Relaxed structures: I-42d ZnSiAs2(100) on R-3m CaCN2(01-12)

1 cell of ZnSiAs2(100) on 3 of CaCN2(01-12), with [010] along [01-1-1]; the film is strained by +0.9% and −3.8% in the plane and +1.5% along its normal. The learned potential PET-MAD placed the film on the substrate, for up to three pairs of terminations. DFT then relaxed up to 6 Å on each side of the interface, with the rest of the substrate held and the rest of the film rigid, and the same atoms of each slab alone.

The interface (32 As, 21 C, 21 Ca, 42 N, 16 Si and 16 Zn atoms), relaxed in r2SCAN+rVV10:
148
Lattice="0 5.3789 0 -11.0007 0 0 0 0 56" pbc="T T F"
N -9.166 1.681 6.569
N -5.499 1.681 6.569
N -1.832 1.681 6.569
C -9.165 0.521 6.934
C -5.498 0.521 6.934
C -1.831 0.521 6.934
Ca -10.997 3.148 7.011
Ca -7.33 3.148 7.011
Ca -3.663 3.148 7.011
N -9.164 4.724 7.324
N -5.497 4.724 7.324
N -1.83 4.724 7.324
N -7.334 2.965 9.412
N -3.667 2.965 9.412
N 0 2.965 9.412
Ca -9.166 4.524 9.831
Ca -5.499 4.524 9.831
Ca -1.832 4.524 9.831
C -7.334 1.831 9.872
C -3.667 1.831 9.872
C 0 1.831 9.872
N -7.333 0.696 10.334
N -3.666 0.696 10.334
N 0.001 0.696 10.334
N -9.167 4.2 12.291
N -5.5 4.2 12.291
N -1.833 4.2 12.291
Ca -7.334 0.379 12.776
Ca -3.667 0.379 12.776
Ca 0 0.379 12.776
C -9.167 3.069 12.776
C -5.5 3.069 12.776
C -1.833 3.069 12.776
N -9.167 1.938 13.26
N -5.5 1.938 13.26
N -1.833 1.938 13.26
N -7.334 0.071 15.211
N -3.667 0.071 15.211
N 0 0.071 15.211
Ca -9.167 1.629 15.695
Ca -5.5 1.629 15.695
Ca -1.833 1.629 15.695
C -7.334 4.319 15.695
C -3.667 4.319 15.695
C 0 4.319 15.695
N -7.334 3.188 16.179
N -3.667 3.188 16.179
N 0 3.188 16.179
N -9.167 1.321 18.13
N -5.5 1.321 18.13
N -1.833 1.321 18.13
C -9.167 0.19 18.614
C -5.5 0.19 18.614
C -1.833 0.19 18.614
Ca -7.334 2.879 18.614
Ca -3.667 2.879 18.614
Ca 0 2.879 18.614
N -9.167 4.438 19.099
N -5.5 4.438 19.099
N -1.833 4.438 19.099
N -7.331 2.545 21.067
N -3.658 2.591 21.051
N -0.001 2.63 21.054
C -10.962 1.479 21.48
C -3.734 1.458 21.515
Ca -9.151 4.142 21.55
Ca -1.835 4.224 21.481
C -7.29 1.43 21.575
Ca -5.5 4.087 21.555
N -10.924 0.33 21.903
N -3.81 0.325 21.982
N -7.249 0.314 22.089
N -1.869 4.039 23.831
C -1.87 2.821 24.027
N -9.099 3.949 24.015
N -1.865 1.625 24.206
N -5.504 3.801 24.199
Ca -0.021 0.138 24.341
Ca -3.605 0.134 24.403
C -9.111 2.766 24.376
Ca -7.354 0.12 24.475
N -9.128 1.6 24.729
C -5.497 2.751 24.816
N -5.492 1.668 25.445
As -0.257 3.333 26.795
As -2.034 5.116 27.018
Zn -5.097 2.045 27.43
Si -1.063 1.623 28.271
Si -3.719 3.9 28.266
Zn -9.568 3.95 28.404
As -5.029 0.237 29.256
As -7.649 2.835 29.343
As -10.476 0.446 29.523
As -2.328 2.839 29.783
Si -6.471 4.372 30.715
Si -9.067 1.702 30.877
Zn -0.859 4.363 30.924
Zn -3.838 1.474 30.994
As -7.767 0.281 32.186
As -5.119 3.1 32.247
As -10.493 2.932 32.307
As -2.293 0.269 32.395
Zn -6.424 1.638 33.7
Si -0.902 1.63 33.707
Zn -9.147 4.318 33.698
Si -3.669 4.322 33.706
As -2.284 2.977 35.046
As -5.046 0.239 35.12
As -10.524 0.334 35.121
As -7.786 2.977 35.202
Si -9.169 1.633 36.544
Zn -3.647 1.628 36.536
Si -6.402 4.319 36.545
Zn -0.923 4.327 36.537
As -7.784 0.288 37.884
As -2.286 0.287 38.039
As -10.546 2.929 37.958
As -5.024 3.023 37.959
Zn -6.424 1.638 39.375
Si -0.902 1.63 39.383
Zn -9.147 4.318 39.374
Si -3.669 4.322 39.382
As -2.284 2.977 40.721
As -5.046 0.239 40.796
As -10.524 0.334 40.797
As -7.786 2.977 40.877
Si -9.169 1.633 42.22
Zn -3.647 1.628 42.212
Si -6.402 4.319 42.22
Zn -0.923 4.327 42.213
As -7.784 0.288 43.559
As -10.546 2.929 43.634
As -5.024 3.023 43.634
As -2.286 0.287 43.715
Zn -9.215 4.404 44.956
Zn -6.356 1.582 45.057
Si -0.93 1.597 45.107
Si -3.609 4.29 45.077
As -7.779 3.109 46.287
As -5.009 0.123 46.509
As -10.46 0.391 46.519
As -2.24 2.979 46.546
Zn -0.018 3.666 47.609
Si -9.212 2.013 47.745
Zn -4.181 1.978 47.735
Si -6.608 4.379 47.865
As -7.619 0.853 49.222
As -5.819 2.681 49.381

The strained slab of I-42d ZnSiAs2(100) alone (32 As, 16 Si and 16 Zn atoms), relaxed in r2SCAN+rVV10:
64
Lattice="0 5.3789 0 -11.0007 0 0 0 0 35.84" pbc="T T F"
As -0.348 3.292 6.516
As -2.116 5.112 6.691
Si -1.113 1.596 8.049
Zn -9.689 3.963 8.148
Si -3.732 3.968 8.152
Zn -5.514 2.306 8.267
As -7.737 2.99 9.311
As -4.959 0.22 9.374
As -10.514 0.451 9.368
As -2.305 2.855 9.614
Si -6.455 4.407 10.746
Si -9.1 1.67 10.777
Zn -0.845 4.355 10.807
Zn -3.728 1.553 10.989
As -7.791 0.316 12.149
As -10.488 2.937 12.229
As -5.108 3.091 12.229
As -2.252 0.252 12.344
Zn -6.417 1.644 13.652
Si -0.895 1.636 13.659
Zn -9.14 4.324 13.65
Si -3.662 4.328 13.659
As -2.277 2.983 14.998
As -5.039 0.245 15.073
As -10.517 0.34 15.073
As -7.779 2.983 15.154
Si -9.162 1.639 16.497
Zn -3.64 1.634 16.488
Si -6.395 4.325 16.497
Zn -0.917 4.333 16.49
As -7.778 0.294 17.836
As -10.539 2.934 17.911
As -5.017 3.029 17.911
As -2.279 0.293 17.992
Zn -6.417 1.644 19.328
Si -0.895 1.636 19.335
Zn -9.14 4.324 19.326
Si -3.662 4.328 19.334
As -5.039 0.245 20.748
As -10.517 0.34 20.749
As -2.277 2.983 20.674
As -7.779 2.983 20.83
Si -9.162 1.639 22.172
Zn -3.64 1.634 22.164
Si -6.395 4.325 22.173
Zn -0.917 4.333 22.165
As -7.778 0.294 23.512
As -10.539 2.934 23.586
As -5.017 3.029 23.587
As -2.279 0.293 23.668
Zn -9.208 4.409 24.909
Zn -6.349 1.588 25.01
Si -3.602 4.296 25.03
Si -0.923 1.603 25.06
As -7.772 3.115 26.239
As -5.003 0.129 26.461
As -10.453 0.396 26.471
As -2.234 2.985 26.499
Zn -0.011 3.672 27.562
Si -9.205 2.019 27.698
Zn -4.174 1.983 27.688
Si -6.601 4.385 27.817
As -7.612 0.859 29.175
As -5.812 2.687 29.333
